Relaxed structures: Pbcn W2C(010) on Pm-3m TbMg(110)

4 cells of W2C(010) on 5 of TbMg(110), with [001] along [1-10]; the film is strained by +3.1% and +0.7% in the plane and −1.8% along its normal. The learned potential PET-MAD placed the film on the substrate, for up to three pairs of terminations. DFT then relaxed up to 6 Å on each side of the interface, with the rest of the substrate held and the rest of the film rigid, and the same atoms of each slab alone.

The interface (32 C, 25 Mg, 25 Tb and 64 W atoms), relaxed in r2SCAN+rVV10:
146
Lattice="0 5.3577 0 -18.9425 0 0 0 0 38.4" pbc="T T F"
Mg -17.05 2.669 7.517
Mg -13.261 2.669 7.517
Mg -9.473 2.669 7.517
Mg -5.684 2.669 7.517
Mg -1.896 2.669 7.517
Tb -15.155 5.347 7.675
Tb -11.366 5.347 7.675
Tb -7.578 5.347 7.675
Tb -3.789 5.347 7.675
Tb -0.001 5.347 7.675
Tb -15.159 2.677 10.191
Tb -11.37 2.677 10.191
Tb -7.582 2.677 10.191
Tb -3.793 2.677 10.191
Tb -0.005 2.677 10.191
Mg -17.049 0 10.277
Mg -13.26 0 10.277
Mg -9.472 0 10.277
Mg -5.683 0 10.277
Mg -1.895 0 10.277
Tb -15.154 0 12.911
Tb -11.366 0 12.911
Tb -7.577 0 12.911
Tb -3.788 0 12.911
Tb 0 0 12.911
Mg -17.048 2.679 12.911
Mg -13.26 2.679 12.911
Mg -9.471 2.679 12.911
Mg -5.683 2.679 12.911
Mg -1.894 2.679 12.911
Tb -7.546 2.644 15.37
Tb -3.838 2.646 15.45
Mg -5.753 5.345 15.525
Mg -9.399 0.002 15.639
Mg -1.937 0.051 15.564
Tb -11.296 2.713 15.582
Mg -13.132 0.062 15.749
Tb -0.067 2.765 15.684
Mg -17.06 0.069 15.774
Tb -15.105 2.803 15.777
Mg -9.166 2.198 17.997
Mg -5.819 2.032 18.085
Tb -3.976 4.957 18.122
Mg -2.268 2.49 18.247
Tb -0.315 0.215 18.438
Tb -7.447 4.531 18.41
Tb -14.907 0.342 18.532
Mg -12.859 2.847 18.502
Mg -17.166 3.049 18.647
Tb -10.858 5.25 18.597
C -18.31 4.601 20.334
C -13.591 4.691 20.258
C -8.99 4.787 20.286
C -4.154 4.742 20.436
W -7.729 1.168 20.527
W -14.864 3.039 20.575
W -10.167 3.024 20.565
W -0.623 2.963 20.567
W -5.431 3.129 20.626
W -17.117 0.944 20.651
W -2.863 0.996 20.659
W -12.455 1.074 20.691
W -5.468 0.344 21.805
C -4.172 2.056 21.84
W -12.396 3.833 21.806
W -2.881 3.77 21.831
W -7.695 3.899 21.8
W -14.897 0.223 21.863
W -0.655 0.19 21.87
W -10.138 0.289 21.86
C -18.378 1.98 21.894
C -13.701 2.057 21.918
C -8.926 2.096 21.877
W -17.119 3.732 21.863
C -16.019 4.698 23.413
C -11.284 4.73 23.388
C -1.808 4.694 23.404
C -6.546 4.757 23.371
W -17.257 1.11 23.484
W -12.537 1.129 23.488
W -3.061 1.131 23.463
W -7.804 1.16 23.452
W -0.546 2.921 23.463
W -14.759 2.961 23.484
W -10.022 2.987 23.466
W -5.291 2.97 23.457
W -14.789 0.247 24.884
W -0.579 0.249 24.868
W -10.051 0.267 24.876
W -5.314 0.283 24.853
C -16.002 2.034 24.884
C -1.806 2.035 24.879
C -11.273 2.053 24.872
C -6.545 2.058 24.87
W -17.24 3.8 24.881
W -12.496 3.83 24.869
W -7.769 3.848 24.856
W -3.038 3.807 24.866
W -17.149 1.138 26.429
W -12.413 1.138 26.429
W -7.678 1.138 26.429
W -2.942 1.138 26.429
W -14.873 2.95 26.427
W -10.137 2.95 26.427
W -5.401 2.95 26.427
W -0.666 2.95 26.427
C -18.379 4.723 26.412
C -13.643 4.723 26.412
C -8.908 4.723 26.412
C -4.172 4.723 26.412
W -14.879 0.257 27.847
W -10.143 0.257 27.847
W -5.408 0.257 27.847
W -0.672 0.257 27.847
W -17.147 3.83 27.848
W -12.411 3.83 27.848
W -7.675 3.83 27.848
W -2.94 3.83 27.848
C -18.38 2.043 27.873
C -13.644 2.043 27.873
C -8.908 2.043 27.873
C -4.173 2.043 27.873
C -16.013 4.721 29.416
C -11.278 4.721 29.416
C -6.542 4.721 29.416
C -1.806 4.721 29.416
W -17.312 1.11 29.455
W -12.577 1.11 29.455
W -7.841 1.11 29.455
W -3.106 1.11 29.455
W -14.714 2.975 29.453
W -9.979 2.975 29.453
W -5.243 2.975 29.453
W -0.507 2.975 29.453
W -14.78 0.446 30.624
W -10.045 0.446 30.624
W -5.309 0.446 30.624
W -0.573 0.446 30.624
W -17.25 3.639 30.624
W -12.514 3.639 30.624
W -7.779 3.639 30.624
W -3.043 3.639 30.624
C -16.01 2.046 30.936
C -11.274 2.046 30.936
C -6.538 2.046 30.936
C -1.803 2.046 30.936

The strained slab of Pbcn W2C(010) alone (32 C and 64 W atoms), relaxed in r2SCAN+rVV10:
96
Lattice="0 5.3577 0 -18.9425 0 0 0 0 24" pbc="T T F"
C -18.371 4.714 6.708
C -13.635 4.714 6.708
C -8.9 4.714 6.708
C -4.164 4.714 6.708
W -17.113 0.952 7.019
W -12.378 0.952 7.019
W -7.642 0.952 7.019
W -2.907 0.952 7.019
W -14.893 3.119 7.019
W -10.157 3.119 7.019
W -5.422 3.119 7.019
W -0.686 3.119 7.019
W -14.919 0.28 8.181
W -10.183 0.28 8.181
W -5.448 0.279 8.181
W -0.712 0.28 8.181
C -18.371 2.035 8.18
C -13.635 2.035 8.18
C -8.9 2.035 8.18
C -4.164 2.035 8.18
W -17.088 3.791 8.181
W -12.352 3.791 8.181
W -7.616 3.791 8.181
W -2.881 3.791 8.181
C -16.003 4.715 9.744
C -11.268 4.715 9.744
C -6.532 4.715 9.744
C -1.796 4.715 9.744
W -17.263 1.173 9.791
W -12.527 1.173 9.791
W -7.791 1.173 9.791
W -3.056 1.173 9.791
W -14.744 2.899 9.791
W -10.008 2.899 9.791
W -5.273 2.899 9.791
W -0.537 2.899 9.791
W -14.786 0.252 11.223
W -10.05 0.252 11.223
W -5.315 0.252 11.223
W -0.579 0.252 11.223
C -16.003 2.035 11.23
C -11.268 2.035 11.23
C -6.532 2.035 11.23
C -1.796 2.035 11.23
W -17.221 3.819 11.223
W -12.485 3.819 11.223
W -7.749 3.819 11.223
W -3.014 3.819 11.223
W -17.141 1.13 12.775
W -12.405 1.13 12.775
W -7.67 1.13 12.775
W -2.934 1.13 12.775
W -14.864 2.942 12.773
W -10.129 2.942 12.773
W -5.393 2.942 12.773
W -0.657 2.942 12.773
C -18.371 4.715 12.758
C -13.635 4.715 12.758
C -8.9 4.715 12.758
C -4.164 4.715 12.758
W -14.871 0.248 14.193
W -10.135 0.248 14.193
W -5.4 0.248 14.193
W -0.664 0.248 14.193
C -18.371 2.034 14.219
C -13.636 2.034 14.219
C -8.9 2.034 14.219
C -4.165 2.034 14.219
W -17.139 3.822 14.194
W -12.403 3.822 14.194
W -7.667 3.822 14.194
W -2.932 3.822 14.194
W -17.304 1.102 15.801
W -12.569 1.102 15.801
W -7.833 1.102 15.801
W -3.097 1.102 15.801
W -14.706 2.967 15.799
W -9.97 2.967 15.799
W -5.235 2.967 15.799
W -0.499 2.967 15.799
C -16.005 4.713 15.761
C -11.27 4.713 15.761
C -6.534 4.713 15.761
C -1.798 4.713 15.761
W -14.772 0.438 16.97
W -10.037 0.438 16.97
W -5.301 0.438 16.97
W -0.565 0.438 16.97
W -17.242 3.63 16.97
W -12.506 3.63 16.97
W -7.771 3.63 16.97
W -3.035 3.63 16.97
C -16.002 2.038 17.282
C -11.266 2.038 17.282
C -6.53 2.038 17.282
C -1.795 2.038 17.282

The interface (32 C, 25 Mg, 25 Tb and 64 W atoms), relaxed in r2SCAN+rVV10:
146
Lattice="0 5.3577 0 -18.9425 0 0 0 0 38.4" pbc="T T F"
Mg -17.05 2.669 7.474
Mg -13.261 2.669 7.474
Mg -9.473 2.669 7.474
Mg -5.684 2.669 7.474
Mg -1.896 2.669 7.474
Tb -15.155 5.347 7.631
Tb -11.366 5.347 7.631
Tb -7.578 5.347 7.631
Tb -3.789 5.347 7.631
Tb -0.001 5.347 7.631
Tb -15.159 2.677 10.147
Tb -11.37 2.677 10.147
Tb -7.582 2.677 10.147
Tb -3.793 2.677 10.147
Tb -0.005 2.677 10.147
Mg -17.049 0 10.234
Mg -13.26 0 10.234
Mg -9.472 0 10.234
Mg -5.683 0 10.234
Mg -1.895 0 10.234
Tb -15.154 0 12.867
Tb -11.366 0 12.867
Tb -7.577 0 12.867
Tb -3.788 0 12.867
Tb 0 0 12.867
Mg -17.048 2.679 12.867
Mg -13.26 2.679 12.867
Mg -9.471 2.679 12.867
Mg -5.683 2.679 12.867
Mg -1.894 2.679 12.867
Tb -3.72 2.726 15.435
Tb -0.006 2.765 15.408
Mg -17.098 0.008 15.485
Tb -15.164 2.626 15.494
Tb -7.567 2.614 15.501
Tb -11.378 2.545 15.619
Mg -13.239 5.265 15.59
Mg -1.893 0.066 15.698
Mg -9.438 5.267 15.78
Mg -5.613 5.355 15.771
Mg -5.55 2.794 17.936
Mg -17.194 3.024 18.074
Mg -1.813 3.213 18.121
Tb -15.299 5.25 18.123
Mg -9.337 2.327 18.282
Mg -13.401 2.372 18.338
Tb -18.785 0.632 18.354
Tb -11.5 4.872 18.522
Tb -3.633 0.526 18.728
Tb -7.365 5.102 18.696
C -0.956 0.149 20.329
C -5.556 0.239 20.309
C -10.177 0.365 20.277
C -14.945 0.349 20.374
W -15.994 2.11 20.492
W -11.275 2.143 20.505
W -6.556 2.075 20.523
W -18.789 3.729 20.476
W -4.604 3.743 20.535
W -1.806 2.002 20.65
W -13.955 3.93 20.612
W -9.313 3.873 20.649
W -18.534 1.125 21.873
W -4.394 1.142 21.941
W -9.106 1.195 21.931
C -17.384 2.94 21.862
C -7.906 2.942 21.923
C -3.211 2.926 21.915
C -12.604 2.961 21.928
W -16.231 4.749 21.871
W -11.472 4.768 21.927
W -13.841 1.23 21.953
W -6.716 4.705 21.952
W -1.982 4.66 21.959
C -3.189 0.243 23.423
C -17.381 0.261 23.41
C -12.641 0.296 23.427
C -7.906 0.278 23.423
W -16.175 2.026 23.395
W -11.427 2.04 23.425
W -6.702 2.034 23.422
W -4.394 3.838 23.423
W -18.59 3.853 23.395
W -13.842 3.889 23.439
W -1.992 2.011 23.457
W -9.1 3.876 23.459
W -18.552 1.168 24.903
W -13.82 1.197 24.918
W -9.08 1.186 24.915
W -4.341 1.178 24.923
C -15.028 2.95 24.944
C -0.792 2.943 24.947
W -16.213 4.72 24.906
W -11.483 4.72 24.924
W -6.748 4.709 24.93
W -1.999 4.703 24.91
C -5.545 2.943 24.961
C -10.286 2.952 24.96
C -15.015 0.269 26.397
C -10.279 0.269 26.397
C -5.543 0.269 26.397
C -0.808 0.269 26.397
W -16.233 2.032 26.415
W -11.498 2.032 26.415
W -6.762 2.032 26.415
W -2.026 2.032 26.415
W -18.533 3.863 26.416
W -13.797 3.863 26.416
W -9.062 3.863 26.416
W -4.326 3.863 26.416
W -18.595 1.178 27.913
W -13.859 1.178 27.913
W -9.124 1.178 27.913
W -4.388 1.178 27.913
C -17.384 2.949 27.908
C -12.648 2.949 27.908
C -7.913 2.949 27.908
C -3.177 2.949 27.908
W -16.171 4.719 27.913
W -11.435 4.719 27.913
W -6.699 4.719 27.913
W -1.964 4.719 27.913
C -17.385 0.267 29.427
C -12.649 0.267 29.427
C -7.913 0.267 29.427
C -3.178 0.267 29.427
W -16.206 2.019 29.406
W -11.471 2.019 29.406
W -6.735 2.019 29.406
W -2 2.019 29.406
W -18.559 3.87 29.41
W -13.824 3.87 29.41
W -9.088 3.87 29.41
W -4.353 3.87 29.41
W -18.793 1.208 30.711
W -14.058 1.208 30.711
W -9.322 1.208 30.711
W -4.587 1.208 30.711
W -15.978 4.678 30.71
W -11.243 4.678 30.71
W -6.507 4.678 30.71
W -1.771 4.678 30.71
C -15.016 2.946 30.989
C -10.28 2.946 30.989
C -5.545 2.946 30.989
C -0.809 2.946 30.989

The strained slab of Pbcn W2C(010) alone (32 C and 64 W atoms), relaxed in r2SCAN+rVV10:
96
Lattice="0 5.3577 0 -18.9425 0 0 0 0 24" pbc="T T F"
C -15.002 0.261 6.639
C -10.267 0.261 6.639
C -5.531 0.262 6.639
C -0.795 0.261 6.639
W -15.915 2.03 6.901
W -11.18 2.03 6.901
W -6.444 2.031 6.901
W -1.708 2.03 6.901
W -18.823 3.85 6.9
W -9.352 3.85 6.9
W -14.088 3.85 6.9
W -4.617 3.85 6.9
C -17.37 2.941 8.177
C -12.634 2.941 8.177
C -7.899 2.941 8.177
C -3.163 2.941 8.177
W -18.596 1.212 8.292
W -13.86 1.212 8.292
W -9.124 1.212 8.292
W -4.389 1.212 8.292
W -16.142 4.669 8.293
W -11.407 4.669 8.293
W -6.671 4.669 8.293
W -1.935 4.669 8.293
C -17.37 0.262 9.738
C -12.634 0.262 9.738
C -7.898 0.262 9.738
C -3.163 0.262 9.738
W -16.17 2.025 9.74
W -11.434 2.025 9.74
W -6.699 2.025 9.74
W -1.963 2.025 9.74
W -18.57 3.856 9.739
W -13.834 3.856 9.739
W -9.098 3.856 9.739
W -4.362 3.856 9.739
W -18.532 1.18 11.247
W -13.797 1.18 11.247
W -9.061 1.18 11.247
W -4.325 1.18 11.247
W -16.206 4.702 11.247
W -11.47 4.702 11.247
W -6.735 4.702 11.247
W -1.999 4.702 11.247
C -15.001 2.941 11.269
C -10.266 2.941 11.269
C -5.53 2.941 11.269
C -0.795 2.941 11.269
C -15.001 0.262 12.721
C -10.266 0.262 12.721
C -5.53 0.262 12.721
C -0.794 0.262 12.721
W -16.22 2.025 12.738
W -11.484 2.025 12.738
W -6.748 2.025 12.738
W -2.013 2.025 12.738
W -18.52 3.856 12.739
W -13.784 3.856 12.739
W -9.048 3.856 12.739
W -4.313 3.856 12.739
W -18.581 1.171 14.237
W -13.846 1.171 14.237
W -9.11 1.171 14.237
W -4.375 1.171 14.237
C -17.371 2.942 14.232
C -12.635 2.942 14.232
C -7.899 2.942 14.232
C -3.164 2.942 14.232
W -16.157 4.712 14.237
W -11.422 4.712 14.237
W -6.686 4.712 14.237
W -1.95 4.712 14.237
W -16.193 2.012 15.73
W -11.457 2.012 15.73
W -6.722 2.012 15.73
W -1.986 2.012 15.73
W -18.546 3.862 15.734
W -13.81 3.862 15.734
W -9.075 3.862 15.734
W -4.339 3.862 15.734
C -17.371 0.26 15.75
C -12.636 0.26 15.75
C -7.9 0.26 15.75
C -3.164 0.26 15.75
W -18.78 1.201 17.035
W -14.044 1.201 17.035
W -9.309 1.201 17.035
W -4.573 1.201 17.035
W -15.965 4.671 17.033
W -11.229 4.671 17.033
W -6.494 4.671 17.033
W -1.758 4.671 17.033
C -15.003 2.939 17.313
C -10.267 2.939 17.313
C -5.531 2.939 17.313
C -0.796 2.939 17.313
